Relaxed crystal structures

BaCu2Ga2 (I4/mmm), relaxed in r2SCAN:
{"group": "I4/mmm", "cell": {"a": 4.387, "c": 11.22}, "sites": [["Ba", "2a", 0, 0, 0], ["Cu", "4d", 0, 0.5, 0.25], ["Ga", "4e", 0, 0, 0.3418]]}

BaZn2Ga2 (I4/mmm), no spin, relaxed in r2SCAN:
{"group": "I4/mmm", "cell": {"a": 4.502, "c": 10.785}, "sites": [["Ba", "2a", 0, 0, 0], ["Zn", "4d", 0, 0.5, 0.25], ["Ga", "4e", 0, 0, 0.3761]]}

BaCu4Al4 (I4/mmm), relaxed in r2SCAN:
{"group": "I4/mmm", "cell": {"a": 4.292, "c": 16.822}, "sites": [["Ba", "2a", 0, 0, 0], ["Cu", "8g", 0, 0.5, 0.167], ["Al", "4e", 0, 0, 0.4116], ["Al", "4e", 0, 0, 0.2471]]}

BaBe5 (P6/mmm), relaxed in PBEsol:
{"group": "P6/mmm", "cell": {"a": 5.073, "c": 3.726}, "sites": [["Ba", "1a", 0, 0, 0], ["Be", "2c", "1/3", "2/3", 0], ["Be", "3g", 0.5, 0, 0.5]]}

BaHg5 (P6/mmm), relaxed in r2SCAN:
{"group": "P6/mmm", "cell": {"a": 6.126, "c": 5.272}, "sites": [["Ba", "1a", 0, 0, 0], ["Hg", "2c", "1/3", "2/3", 0], ["Hg", "3g", 0.5, 0, 0.5]]}

BaHg5 (P6/mmm), relaxed in r2SCAN:
{"group": "P6/mmm", "cell": {"a": 5.302, "c": 6.988}, "sites": [["Ba", "1a", 0, 0, 0], ["Hg", "1b", 0, 0, 0.5], ["Hg", "4h", "1/3", "2/3", 0.2744]]}

BaHg5 (P6/mmm), relaxed in PBEsol:
{"group": "P6/mmm", "cell": {"a": 5.169, "c": 6.899}, "sites": [["Ba", "1a", 0, 0, 0], ["Hg", "1b", 0, 0, 0.5], ["Hg", "4h", "1/3", "2/3", 0.2752]]}

BaMgZn4 (P6/mmm), relaxed in r2SCAN:
{"group": "P6/mmm", "cell": {"a": 4.4, "c": 7.886}, "sites": [["Ba", "1a", 0, 0, 0], ["Mg", "1b", 0, 0, 0.5], ["Zn", "4h", "1/3", "2/3", 0.3237]]}

BaHgZn4 (P6/mmm), no spin, relaxed in r2SCAN:
{"group": "P6/mmm", "cell": {"a": 4.424, "c": 7.855}, "sites": [["Ba", "1a", 0, 0, 0], ["Hg", "1b", 0, 0, 0.5], ["Zn", "4h", "1/3", "2/3", 0.315]]}

BaMgBe4 (P6/mmm), relaxed in PBEsol:
{"group": "P6/mmm", "cell": {"a": 4.027, "c": 7.371}, "sites": [["Ba", "1a", 0, 0, 0], ["Mg", "1b", 0, 0, 0.5], ["Be", "4h", "1/3", "2/3", 0.3452]]}

BaMgBe4 (P6/mmm), no spin, relaxed in r2SCAN:
{"group": "P6/mmm", "cell": {"a": 4.061, "c": 7.46}, "sites": [["Ba", "1a", 0, 0, 0], ["Mg", "1b", 0, 0, 0.5], ["Be", "4h", "1/3", "2/3", 0.3468]]}

Ba3Ag4Ga4 (Immm), relaxed in r2SCAN:
{"group": "Immm", "cell": {"a": 4.629, "b": 4.698, "c": 27.059}, "sites": [["Ba", "2a", 0, 0, 0], ["Ba", "4j", 0.5, 0, 0.3488], ["Ag", "4i", 0, 0, 0.4468], ["Ag", "4j", 0.5, 0, 0.1986], ["Ga", "4i", 0, 0, 0.2502], ["Ga", "4j", 0.5, 0, 0.1]]}

BaAg3AlSi (P-6m2), relaxed in PBEsol:
{"group": "P-6m2", "cell": {"a": 5.923, "c": 4.084}, "sites": [["Ba", "1a", 0, 0, 0], ["Al", "1c", "1/3", "2/3", 0], ["Si", "1e", "2/3", "1/3", 0], ["Ag", "3k", 0.5007, 0.4993, 0.5]]}

Ba3Au4Al4 (Immm), relaxed in r2SCAN:
{"group": "Immm", "cell": {"a": 4.627, "b": 4.582, "c": 26.865}, "sites": [["Ba", "2a", 0, 0, 0], ["Ba", "4j", 0.5, 0, 0.3506], ["Au", "4i", 0, 0, 0.4444], ["Au", "4j", 0.5, 0, 0.2004], ["Al", "4i", 0, 0, 0.2498], ["Al", "4j", 0.5, 0, 0.1029]]}
